Relaxed structures: Ge/Al0.5625Ga0.4375As0.625P0.375 on GaAs(110)

Each layer is strained to the substrate's lattice, and an alloy is one quasirandom cell.

A superlattice of the two layers (Al18As20Ga14Ge64P12), relaxed in r2SCAN:
128
Lattice="7.9917 0 0 0 11.302 0 0 0 31.6656" pbc="T T T"
Ge 3.999 0.053 1.017
Ge 7.988 0.053 1.015
Ge 1.998 4.233 0.965
Ge 5.993 4.231 0.957
Ge 3.992 5.651 1.048
Ge 1.998 9.942 0.961
Ge 5.992 9.932 0.961
Ge 0.002 5.651 1.05
Ge 0 1.515 2.99
Ge 3.996 1.516 2.991
Ge 1.998 2.927 3.022
Ge 5.994 2.93 3.018
Ge 3.999 7.155 2.986
Ge 7.988 7.155 2.987
Ge 1.998 8.571 2.99
Ge 5.994 8.581 3.001
Ge 0 0.081 4.98
Ge 3.996 0.081 4.981
Ge 1.998 4.33 5.018
Ge 5.994 4.329 5.014
Ge 0 5.744 4.994
Ge 3.996 5.744 4.993
Ge 1.998 9.969 4.999
Ge 5.994 9.969 5.011
Ge 0.001 1.496 6.983
Ge 3.995 1.496 6.983
Ge 1.998 2.912 7.01
Ge 5.994 2.911 7.004
Ge 0 7.152 6.994
Ge 3.996 7.152 6.994
Ge 1.998 8.565 7.006
Ge 5.994 8.565 7.013
Ge 0.001 0.088 8.986
Ge 3.996 0.088 8.987
Ge 1.998 4.323 9.013
Ge 5.994 4.324 9.002
Ge 0 5.738 8.989
Ge 3.996 5.737 8.99
Ge 1.998 9.975 9.01
Ge 5.994 9.976 9.014
Ge 3.997 1.502 10.982
Ge 7.991 1.5 10.982
Ge 1.997 2.914 11.017
Ge 5.995 2.917 11.002
Ge -0.001 7.147 10.986
Ge 3.997 7.149 10.987
Ge 1.998 8.561 11.015
Ge 5.994 8.564 11.019
Ge 0.003 0.105 12.984
Ge 3.993 0.099 12.979
Ge 1.997 4.336 13.022
Ge 5.995 4.333 13.004
Ge 0 5.758 12.992
Ge 3.996 5.752 12.988
Ge 1.997 9.99 13.015
Ge 5.995 9.986 13.024
Ge 5.998 2.833 14.946
Ge 0.005 1.421 15.038
Ge 3.992 1.431 15.021
Ge 1.994 2.862 14.993
Ge 0.01 7.097 15.035
Ge 3.986 7.104 15.021
Ge 1.995 8.53 14.996
Ge 5.997 8.514 15
Ga 3.939 5.597 16.927
Ga 3.994 11.199 16.924
P 2.003 4.187 16.963
As 5.989 4.203 16.979
Al 0.054 5.576 16.959
P 2.006 9.842 16.979
P 5.987 9.838 16.964
Al 0.002 11.172 16.957
As 0.014 1.312 18.936
As 3.981 1.307 18.934
Al 5.989 2.705 18.914
Ga 2.004 2.754 18.861
As 0.018 7.021 18.934
As 3.979 7.012 18.93
Ga 5.989 8.424 18.878
Ga 2.003 8.476 18.94
As 1.995 4.14 20.889
As 5.996 4.142 20.89
Al 0.003 5.578 20.901
Ga 3.991 5.572 20.898
P 1.997 9.849 20.904
As 5.992 9.852 20.889
Al 0.05 11.229 20.948
Al 3.944 11.226 20.946
Al 5.991 2.647 22.842
Ga 2.001 8.464 22.843
P 0.014 1.323 22.873
P 3.982 1.32 22.869
Al 2.001 2.687 22.881
As 0.014 7.019 22.866
As 3.985 7.017 22.863
Al 5.995 8.423 22.879
P 1.995 4.143 24.765
As 5.995 4.15 24.777
Al 0.052 5.535 24.8
Ga 3.941 5.531 24.799
P 1.999 9.845 24.777
P 5.994 9.844 24.77
Al 0.004 11.184 24.766
Ga 3.992 11.184 24.769
Al 5.993 2.717 26.744
Ga 2 2.76 26.685
Ga 5.993 8.433 26.683
Ga 2 8.484 26.738
As 0.014 1.314 26.757
As 3.982 1.316 26.761
As 0.018 7.017 26.753
As 3.98 7.013 26.753
As 1.995 4.131 28.702
As 5.997 4.138 28.72
Al 0.004 5.56 28.723
Ga 3.991 5.555 28.727
P 1.997 9.833 28.704
As 5.993 9.839 28.691
Al 0.05 11.208 28.766
Al 3.944 11.205 28.767
P 0.007 1.34 30.679
P 3.989 1.339 30.68
Al 2 2.695 30.697
Al 5.992 2.684 30.696
As 0.014 7.024 30.679
As 3.984 7.027 30.68
Al 5.996 8.429 30.682
Ga 1.998 8.489 30.669
